Relaxed structures: In0.25Ga0.75As0.3125Sb0.6875/GaAs0.125Sb0.875 on InAs(001)

Each layer is strained to the substrate's lattice, and an alloy is one quasirandom cell.

A superlattice of the two layers (As10Ga41In7Sb38), relaxed in r2SCAN:
96
Lattice="8.6069 0 0 0 8.6069 0 0 0 36.2486" pbc="T T T"
Ga 4.255 4.186 0.575
Ga 0.062 4.288 0.636
Ga 4.334 0.1 0.681
In 8.535 0.019 0.777
As 6.317 0.036 2.144
Sb 6.45 4.277 2.051
Sb 2.172 4.258 2.223
Sb 2.245 0.04 2.314
Ga 2.182 6.433 3.726
In 6.426 6.539 3.697
In 6.441 2.075 3.77
Ga 2.175 2.17 3.854
Sb 0.106 6.484 5.331
Sb 0.083 2.119 5.43
Sb 4.202 6.475 5.353
Sb 4.232 2.132 5.462
Ga 0.049 4.331 6.871
Ga 4.276 4.351 6.855
Ga 0.163 8.573 6.974
Ga 4.174 8.556 6.963
Sb 6.442 4.405 8.311
Sb 6.459 8.496 8.33
Sb 2.189 4.313 8.43
As 2.182 8.578 8.46
Ga 2.255 2.051 9.845
In 6.334 2.154 9.909
Ga 2.176 6.533 9.907
Ga 6.434 6.442 9.96
As 0.017 6.407 11.228
Sb 0.106 2.209 11.331
As 4.284 6.48 11.311
As 4.177 2.115 11.408
Ga 4.233 4.332 12.659
Ga 0.068 4.438 12.709
In 8.556 8.487 12.834
Ga 4.3 8.568 12.751
Sb 6.445 4.332 14.105
As 6.313 8.58 14.173
Sb 2.162 4.361 14.318
Sb 2.239 8.562 14.414
In 6.434 2.064 15.74
Ga 2.172 2.179 15.824
In 6.413 6.544 15.809
Ga 2.182 6.435 15.944
Sb 0.078 2.123 17.401
Sb 4.226 2.144 17.441
Sb 0.061 6.493 17.484
Sb 4.235 6.474 17.527
Ga 0.007 4.273 18.924
Ga 4.297 4.287 18.948
Ga 0.131 0.043 19.038
Ga 4.175 0.027 19.028
Sb 6.443 0.035 20.425
Sb 6.449 4.274 20.444
As 2.168 0.033 20.497
Sb 2.157 4.285 20.46
Ga 2.159 6.548 21.858
Ga 6.456 6.467 21.899
Ga 2.235 2.074 21.952
Ga 6.361 2.142 22.005
Sb 0.004 2.14 23.412
As 4.29 2.137 23.401
Sb 0.01 6.472 23.394
Sb 4.299 6.471 23.396
Ga 4.305 0.1 24.844
Ga 4.294 4.206 24.823
Ga 8.604 0.001 24.921
Ga 0.006 4.306 24.908
Sb 2.164 0.015 26.393
Sb 6.441 0.019 26.4
Sb 2.168 4.29 26.395
Sb 6.438 4.288 26.41
Ga 2.147 2.151 27.92
Ga 2.166 6.458 27.901
Ga 6.439 6.477 27.926
Ga 6.464 2.134 27.955
Sb 4.286 2.128 29.441
Sb 4.286 6.483 29.444
Sb 0.021 2.14 29.465
Sb 0.017 6.472 29.456
Ga 4.295 4.305 30.894
Ga 0.101 0.015 31.037
Ga 4.215 0.002 31.012
Ga 0.007 4.296 30.969
As 2.179 0.017 32.449
Sb 6.412 4.287 32.435
Sb 6.441 0.007 32.467
Sb 2.193 4.297 32.452
Ga 2.181 6.562 33.848
Ga 2.263 2.057 33.918
Ga 6.431 6.438 33.939
Ga 6.332 2.157 33.997
Sb 0.015 2.195 35.331
As 4.28 2.109 35.424
Sb 0.028 6.418 35.362
Sb 4.279 6.482 35.448
